Relaxed structures: ZrAs2O6F2

A uniaxial stress strained ZrAs2O6F2 along [0001]. Positive strain is tensile. Indices refer to the conventional cell of the ordered crystal (P-3m1). The atoms and the rest of the lattice relaxed, so that the only stress is the imposed one.

ZrAs2O6F2 (P-3m1), relaxed in r2SCAN+D3(BJ) (VASP):
{"group": "P-3m1", "cell": {"a": 5.71, "c": 5.669}, "sites": [["As", "2d", "1/3", "2/3", 0.281], ["F", "2d", "1/3", "2/3", 0.583], ["O", "6i", 0.1706, 0.3412, 0.2105], ["Zr", "1a", 0, 0, 0]]}

ZrAs2O6F2 (P-3m1), -2.4% uniaxial strain along [0001], relaxed in HSE06+D3 (VASP):
{"group": "P-3m1", "cell": {"a": 5.693, "c": 5.949}, "sites": [["As", "2d", "1/3", "2/3", 0.2685], ["F", "2d", "1/3", "2/3", 0.555], ["O", "6i", 0.1709, 0.3418, 0.1994], ["Zr", "1a", 0, 0, 0]]}

ZrAs2O6F2 (P-3m1), -2.4% uniaxial strain along [0001], relaxed in rev-vdW-DF2 (VASP):
{"group": "P-3m1", "cell": {"a": 5.759, "c": 5.657}, "sites": [["As", "2d", "1/3", "2/3", 0.2815], ["F", "2d", "1/3", "2/3", 0.5891], ["O", "6i", 0.1697, 0.3393, 0.2116], ["Zr", "1a", 0, 0, 0]]}

ZrAs2O6F2 (P-3m1), -2.4% uniaxial strain along [0001], relaxed in r2SCAN+D3(BJ) (VASP) (doubtful: it relaxed to a cell whose proportions differ from the given one's by over 8%):
{"group": "P-3m1", "cell": {"a": 5.723, "c": 5.529}, "sites": [["As", "2d", "1/3", "2/3", 0.2859], ["F", "2d", "1/3", "2/3", 0.5955], ["O", "6i", 0.1708, 0.3416, 0.2145], ["Zr", "1a", 0, 0, 0]]}

ZrAs2O6F2 (P-3m1), -1.2% uniaxial strain along [0001], relaxed in HSE06+D3 (VASP):
{"group": "P-3m1", "cell": {"a": 5.688, "c": 6.022}, "sites": [["As", "2d", "1/3", "2/3", 0.2662], ["F", "2d", "1/3", "2/3", 0.5493], ["O", "6i", 0.1708, 0.3417, 0.1976], ["Zr", "1a", 0, 0, 0]]}

ZrAs2O6F2 (P-3m1), -1.2% uniaxial strain along [0001], relaxed in rev-vdW-DF2 (VASP):
{"group": "P-3m1", "cell": {"a": 5.753, "c": 5.727}, "sites": [["As", "2d", "1/3", "2/3", 0.2792], ["F", "2d", "1/3", "2/3", 0.583], ["O", "6i", 0.1696, 0.3391, 0.2096], ["Zr", "1a", 0, 0, 0]]}

ZrAs2O6F2 (P-3m1), -1.2% uniaxial strain along [0001], relaxed in r2SCAN+D3(BJ) (VASP) (doubtful: it relaxed to a cell whose proportions differ from the given one's by over 8%):
{"group": "P-3m1", "cell": {"a": 5.716, "c": 5.597}, "sites": [["As", "2d", "1/3", "2/3", 0.2835], ["F", "2d", "1/3", "2/3", 0.5894], ["O", "6i", 0.1707, 0.3414, 0.2126], ["Zr", "1a", 0, 0, 0]]}

ZrAs2O6F2 (P-3m1), +1.2% uniaxial strain along [0001], relaxed in HSE06+D3 (VASP):
{"group": "P-3m1", "cell": {"a": 5.678, "c": 6.169}, "sites": [["As", "2d", "1/3", "2/3", 0.2618], ["F", "2d", "1/3", "2/3", 0.5382], ["O", "6i", 0.1707, 0.3414, 0.1939], ["Zr", "1a", 0, 0, 0]]}

ZrAs2O6F2 (P-3m1), +1.2% uniaxial strain along [0001], relaxed in rev-vdW-DF2 (VASP):
{"group": "P-3m1", "cell": {"a": 5.742, "c": 5.866}, "sites": [["As", "2d", "1/3", "2/3", 0.2748], ["F", "2d", "1/3", "2/3", 0.5713], ["O", "6i", 0.1694, 0.3388, 0.2057], ["Zr", "1a", 0, 0, 0]]}

ZrAs2O6F2 (P-3m1), +1.2% uniaxial strain along [0001], relaxed in r2SCAN+D3(BJ) (VASP) (doubtful: it relaxed to a cell whose proportions differ from the given one's by over 8%):
{"group": "P-3m1", "cell": {"a": 5.705, "c": 5.733}, "sites": [["As", "2d", "1/3", "2/3", 0.279], ["F", "2d", "1/3", "2/3", 0.5775], ["O", "6i", 0.1705, 0.341, 0.2087], ["Zr", "1a", 0, 0, 0]]}

ZrAs2O6F2 (P-3m1), +2.4% uniaxial strain along [0001], relaxed in HSE06+D3 (VASP):
{"group": "P-3m1", "cell": {"a": 5.673, "c": 6.242}, "sites": [["As", "2d", "1/3", "2/3", 0.2596], ["F", "2d", "1/3", "2/3", 0.5327], ["O", "6i", 0.1706, 0.3412, 0.1921], ["Zr", "1a", 0, 0, 0]]}

ZrAs2O6F2 (P-3m1), +2.4% uniaxial strain along [0001], relaxed in rev-vdW-DF2 (VASP):
{"group": "P-3m1", "cell": {"a": 5.736, "c": 5.936}, "sites": [["As", "2d", "1/3", "2/3", 0.2726], ["F", "2d", "1/3", "2/3", 0.5656], ["O", "6i", 0.1693, 0.3387, 0.2038], ["Zr", "1a", 0, 0, 0]]}

ZrAs2O6F2 (P-3m1), +2.4% uniaxial strain along [0001], relaxed in r2SCAN+D3(BJ) (VASP) (doubtful: it relaxed to a cell whose proportions differ from the given one's by over 8%):
{"group": "P-3m1", "cell": {"a": 5.699, "c": 5.801}, "sites": [["As", "2d", "1/3", "2/3", 0.2767], ["F", "2d", "1/3", "2/3", 0.5717], ["O", "6i", 0.1704, 0.3408, 0.2068], ["Zr", "1a", 0, 0, 0]]}

ZrAs2O6F2 (P-3m1), +2.4% uniaxial strain along [0001], other dimensions held, relaxed in HSE06+D3 (VASP):
{"group": "P-3m1", "cell": {"a": 5.682, "c": 6.242}, "sites": [["As", "2d", "1/3", "2/3", 0.2588], ["F", "2d", "1/3", "2/3", 0.5319], ["O", "6i", 0.1708, 0.3415, 0.1915], ["Zr", "1a", 0, 0, 0]]}

ZrAs2O6F2 (P-3m1), +2.4% uniaxial strain along [0001], other dimensions held, relaxed in rev-vdW-DF2 (VASP):
{"group": "P-3m1", "cell": {"a": 5.747, "c": 5.936}, "sites": [["As", "2d", "1/3", "2/3", 0.2716], ["F", "2d", "1/3", "2/3", 0.5646], ["O", "6i", 0.1695, 0.3391, 0.2031], ["Zr", "1a", 0, 0, 0]]}

ZrAs2O6F2 (P-3m1), +2.4% uniaxial strain along [0001], other dimensions held, relaxed in r2SCAN+D3(BJ) (VASP) (doubtful: it relaxed to a cell whose proportions differ from the given one's by over 8%):
{"group": "P-3m1", "cell": {"a": 5.711, "c": 5.801}, "sites": [["As", "2d", "1/3", "2/3", 0.2757], ["F", "2d", "1/3", "2/3", 0.5707], ["O", "6i", 0.1706, 0.3412, 0.206], ["Zr", "1a", 0, 0, 0]]}
